Hexagonal Zr3Hf3Ge2P from first principles

This crystal was built from Zr3Ti3Ge2P (P-62m; itself a constructed crystal) by replacing Ti by Hf.

Method
The geometry is from r2SCAN (VASP, 500 eV cutoff) under symmetry constraints. Single-point runs followed with the hybrid HSE06 (VASP). Values from PBEsol (Quantum ESPRESSO) and the machine-learned potential PET-OMAD-S follow a separate relaxation.

Computing times, on virtual CPUs of a shared Intel Xeon server
Method | k-points | One run
r2SCAN (VASP) | 5×5×8 | not given
r2SCAN (GPAW) | 5×5×8 | 2.2 min on 6 CPUs
PBEsol (Quantum ESPRESSO) | 5×5×8 | not given
LAK (VASP) | 5×5×8 | not given
mBEEF (VASP) | 5×5×8 | not given
HSE06 (VASP) | 6×6×8 | not given
PET-OMAD-S | n/a | under 1 s on 1 CPU
One run is the wall time to compute the 9-atom cell from scratch, at fixed geometry with those k-points, plus any analysis of its bands, orbitals and charges, which differs between methods. HSE06 (VASP) takes its exact exchange from every second k-point along each axis.

The formation energy's elemental references include orthorhombic P. HSE06 tends to make a metal's bands too wide and its moments too large, so a GGA is often nearer to measurement. The density of states is a broadened average over interpolated bands, and can be 20% or more from the value at the Fermi level itself.

Structure
The crystal is hexagonal (P-62m). Its primitive cell in extended XYZ format, in Å:
9
Lattice="7.2711 0 0 -3.6356 6.297 0 0 0 3.7636" pbc="T T T"
P 0 0 0
Hf -0.909 1.574 1.882
Hf 1.817 0 1.882
Hf 2.727 4.723 1.882
Ge 3.636 2.099 1.882
Ge 0 4.198 1.882
Zr -2.176 3.768 0
Zr 4.351 0 0
Zr 1.46 2.529 0

Properties
Property | Method and value
Formation energy (eV/atom) | r2SCAN gives −0.939, PBEsol gives −0.929, PET-OMAD-S gives −0.920
Volume per atom (Å³) | r2SCAN gives 19.15, PBEsol gives 18.73, PET-OMAD-S gives 18.79
Bulk modulus (GPa) | PET-OMAD-S gives 127
Density of states within 0.4 eV of E_F (states/eV per atom) | r2SCAN gives 0.34, HSE06 gives 0.26, PBEsol gives 0.39

It has no band gap in r2SCAN, and the states at the Fermi level are mainly Zr d and Hf d. It has none in HSE06 either.

Stability
At 0 K, PET-OMAD-S finds no imaginary vibration in a supercell of 18 atoms.